Relaxed structures from a DFT study of these cases:
- bis(ethylbenzene)molybdenum adsorbed on a full inhibitor layer of acetylacetone (enol) (bound by Hacac → C5H7O2* + ½ H2; 3.4 per nm²) on bare TiN(100)
- the reaction [C5H7O2]* + Mo(PhEt)2 → [C5H7O2]Mo(PhEt)* + PhEt (Mo(PhEt)2 = bis(ethylbenzene)molybdenum) at a full inhibitor layer of acetylacetone (enol) (bound by Hacac → C5H7O2* + ½ H2; 3.4 per nm²) on bare TiN(100)
- the reaction Mo(PhEt)2 → Mo(PhEt)* + PhEt* (Mo(PhEt)2 = bis(ethylbenzene)molybdenum) at a full inhibitor layer of acetylacetone (enol) (bound by Hacac → C5H7O2* + ½ H2; 3.4 per nm²) on bare TiN(100)
- bis(ethylbenzene)molybdenum adsorbed on a full inhibitor layer of acetylacetone (enol) (bound by Hacac → C5H7O2* + ½ H2; 3.4 per nm²), less one molecule per cell, on bare TiN(100)
- the reaction Mo(PhEt)2 → C16H19Mo* + H* (by C-H scission, on the surface's metal atoms; Mo(PhEt)2 = bis(ethylbenzene)molybdenum) at a full inhibitor layer of acetylacetone (enol) (bound by Hacac → C5H7O2* + ½ H2; 3.4 per nm²), less one molecule per cell, on bare TiN(100)
- the reaction [C5H7O2]* + Mo(PhEt)2 → [C5H7O2]Mo(PhEt)* + PhEt (Mo(PhEt)2 = bis(ethylbenzene)molybdenum) at a full inhibitor layer of acetylacetone (enol) (bound by Hacac → C5H7O2* + ½ H2; 3.4 per nm²), less one molecule per cell, on bare TiN(100)
- the reaction Mo(PhEt)2 → Mo(PhEt)* + PhEt* (Mo(PhEt)2 = bis(ethylbenzene)molybdenum) at a full inhibitor layer of acetylacetone (enol) (bound by Hacac → C5H7O2* + ½ H2; 3.4 per nm²), less one molecule per cell, on bare TiN(100)

They can include metastable forms and reference structures, such as a clean host or a free molecule. Learned potentials proposed many of the starting structures, and made any amorphous part.

A slab (C33H45MoN80O10Ti80), relaxed in r2SCAN+rVV10 with the first 80 atoms held:
249
Lattice="13.3585 0 0 0 13.3585 0 0 0 30" pbc="T T F"
N 0 0 6
N 6.679 0 6
Ti 4.676 0.668 6
Ti 11.355 0.668 6
N 2.672 1.336 6
N 9.351 1.336 6
Ti 0.668 2.004 6
Ti 7.347 2.004 6
N 5.343 2.672 6
N 12.023 2.672 6
Ti 3.34 3.34 6
Ti 10.019 3.34 6
N 1.336 4.008 6
N 8.015 4.008 6
Ti 6.011 4.676 6
Ti 12.691 4.676 6
N 4.008 5.343 6
N 10.687 5.343 6
Ti 2.004 6.011 6
Ti 8.683 6.011 6
N 0 6.679 6
N 6.679 6.679 6
Ti 4.676 7.347 6
Ti 11.355 7.347 6
N 2.672 8.015 6
N 9.351 8.015 6
Ti 0.668 8.683 6
Ti 7.347 8.683 6
N 5.343 9.351 6
N 12.023 9.351 6
Ti 3.34 10.019 6
Ti 10.019 10.019 6
N 1.336 10.687 6
N 8.015 10.687 6
Ti 6.011 11.355 6
Ti 12.691 11.355 6
N 4.008 12.023 6
N 10.687 12.023 6
Ti 2.004 12.691 6
Ti 8.683 12.691 6
Ti 0 0 8.112
Ti 6.679 0 8.112
N 4.676 0.668 8.112
N 11.355 0.668 8.112
Ti 2.672 1.336 8.112
Ti 9.351 1.336 8.112
N 0.668 2.004 8.112
N 7.347 2.004 8.112
Ti 5.343 2.672 8.112
Ti 12.023 2.672 8.112
N 3.34 3.34 8.112
N 10.019 3.34 8.112
Ti 1.336 4.008 8.112
Ti 8.015 4.008 8.112
N 6.011 4.676 8.112
N 12.691 4.676 8.112
Ti 4.008 5.343 8.112
Ti 10.687 5.343 8.112
N 2.004 6.011 8.112
N 8.683 6.011 8.112
Ti 0 6.679 8.112
Ti 6.679 6.679 8.112
N 4.676 7.347 8.112
N 11.355 7.347 8.112
Ti 2.672 8.015 8.112
Ti 9.351 8.015 8.112
N 0.668 8.683 8.112
N 7.347 8.683 8.112
Ti 5.343 9.351 8.112
Ti 12.023 9.351 8.112
N 3.34 10.019 8.112
N 10.019 10.019 8.112
Ti 1.336 10.687 8.112
Ti 8.015 10.687 8.112
N 6.011 11.355 8.112
N 12.691 11.355 8.112
Ti 4.008 12.023 8.112
Ti 10.687 12.023 8.112
N 2.004 12.691 8.112
N 8.683 12.691 8.112
N 0.003 0.004 10.24
N 6.678 0.004 10.238
Ti 4.644 0.666 10.226
Ti 11.323 0.658 10.227
Ti 0.696 2.008 10.225
Ti 7.371 2.013 10.238
N 5.341 2.675 10.233
N 12.019 2.671 10.244
Ti 3.313 3.331 10.239
Ti 6.038 4.689 10.222
Ti 12.719 4.683 10.226
N 4.004 5.343 10.243
N 10.687 5.336 10.246
Ti 1.975 6.026 10.231
Ti 8.659 5.997 10.215
Ti 11.381 7.336 10.229
Ti 4.669 7.354 10.229
N 9.361 8.014 10.234
Ti 0.691 8.669 10.233
Ti 7.345 8.659 10.2
N 12.031 9.347 10.237
N 5.34 9.352 10.235
Ti 3.32 10.027 10.223
Ti 10.029 10.046 10.212
N 8.014 10.69 10.234
Ti 12.703 11.348 10.213
Ti 5.992 11.359 10.216
Ti 2.032 12.686 10.228
Ti 8.712 12.711 10.219
N 2.672 1.334 10.273
N 9.348 1.339 10.281
Ti 9.988 3.326 10.25
N 1.335 4.011 10.255
N 8.012 4.006 10.265
N 6.672 6.682 10.256
N 13.356 6.681 10.272
N 2.676 8.015 10.268
N 1.335 10.686 10.26
N 4.01 12.02 10.258
N 10.696 12.022 10.251
Ti 5.327 2.672 12.226
Ti 12.006 2.665 12.222
Ti 10.681 5.347 12.228
Ti 4.005 5.368 12.221
Ti 9.348 8.018 12.209
Ti 5.357 9.347 12.218
Ti 12.021 9.348 12.221
Ti 8.029 10.69 12.208
Ti 6.674 13.345 12.209
Ti 0.002 13.353 12.214
N 4.697 0.669 12.33
N 11.371 0.676 12.346
N 0.652 1.993 12.33
N 7.328 1.99 12.335
N 5.98 4.687 12.306
N 12.662 4.668 12.32
N 2.021 6.011 12.313
N 8.702 6.025 12.325
N 4.683 7.35 12.34
N 0.655 8.684 12.306
N 7.363 8.711 12.31
N 3.357 10.013 12.292
N 6.041 11.344 12.342
N 12.697 11.354 12.294
N 1.992 12.697 12.312
N 8.67 12.668 12.328
Ti 2.674 1.312 12.44
Ti 9.347 1.315 12.444
N 10.02 3.346 12.409
N 3.351 3.354 12.357
Ti 1.348 3.99 12.382
Ti 8.002 4.014 12.388
Ti 0.008 6.673 12.441
Ti 6.694 6.691 12.394
N 11.335 7.353 12.365
Ti 2.675 8.037 12.439
N 10.015 10 12.351
Ti 1.336 10.692 12.415
Ti 4.005 12.015 12.405
Ti 10.715 12.032 12.377
O 1.14 4.085 14.349
O 1.317 10.678 14.348
O 7.598 4.19 14.404
O 13.338 6.697 14.434
O 6.817 6.964 14.391
O 2.657 8.134 14.393
O 4.063 12.01 14.355
O 10.828 11.971 14.362
O 9.19 1.058 14.515
O 2.747 1.251 14.465
H 6.173 2.075 14.525
H 4.68 3.093 14.453
H 12.215 2.333 14.864
C 5.611 2.878 15.004
H 10.307 5.55 15.004
H 0.502 1.759 15.141
C 6.45 4.105 15.118
H 10.241 9.548 15.206
C 0.273 3.894 15.256
C 10.134 11.652 15.375
C 8.786 0.414 15.528
C 13.124 2.491 15.467
C 6.312 6.587 15.501
C 13.026 6.277 15.594
C 2.453 8.274 15.638
C 1.387 10.549 15.608
C 4.351 12.304 15.554
C 3.166 1.164 15.662
H 6.036 11.008 15.7
C 5.921 5.267 15.773
C 9.162 12.474 15.935
H 5.281 2.509 15.974
C 13.116 4.944 16.02
C 9.941 5.355 16.006
C 10.43 10.307 15.974
H 13.163 11.91 16.021
H 6.754 0.824 16.069
H 2.734 3.227 16.075
H 10.684 3.312 16.082
H 3.6 6.53 16.057
H 11.601 7.78 16.057
H 5.281 8.348 16.05
C 3.942 0.12 16.192
H 8.937 7.285 16.175
C 1.931 9.428 16.248
H 11.493 10.242 16.219
H 1.417 12.577 16.239
C 5.168 11.289 16.302
C 7.759 1.064 16.423
H 7.887 2.155 16.403
H 4.56 10.39 16.442
C 0.805 11.685 16.402
H 12.822 2.317 16.502
Mo 8.038 4.517 16.459
H 1.91 6.399 16.496
C 2.768 7.079 16.494
C 12.458 7.3 16.532
C 6.033 7.684 16.484
C 2.795 2.28 16.611
C 10.189 4.098 16.634
H 5.195 5.081 16.559
H 6.936 8.283 16.632
C 9.153 6.347 16.672
H 13.206 8.08 16.701
H 8.676 12.104 16.829
H 12.598 4.696 16.935
H 9.838 10.084 16.86
H 1.813 2.085 17.048
H 4.228 0.223 17.232
H 1.883 9.418 17.33
H 5.498 11.65 17.276
H 3.505 2.357 17.435
H 5.677 7.313 17.444
H 7.839 0.718 17.452
H 12.144 6.869 17.481
H 2.99 7.353 17.526
H 0.759 11.478 17.471
H 10.048 1.707 17.772
C 9.587 3.786 17.888
C 8.594 6.046 17.958
H 7.924 6.754 18.427
C 9.868 2.465 18.541
C 8.803 4.777 18.561
H 11.97 2.868 18.903
H 8.995 2.139 19.115
C 11.087 2.549 19.462
H 8.332 4.534 19.504
H 11.306 1.581 19.918
H 10.923 3.275 20.26
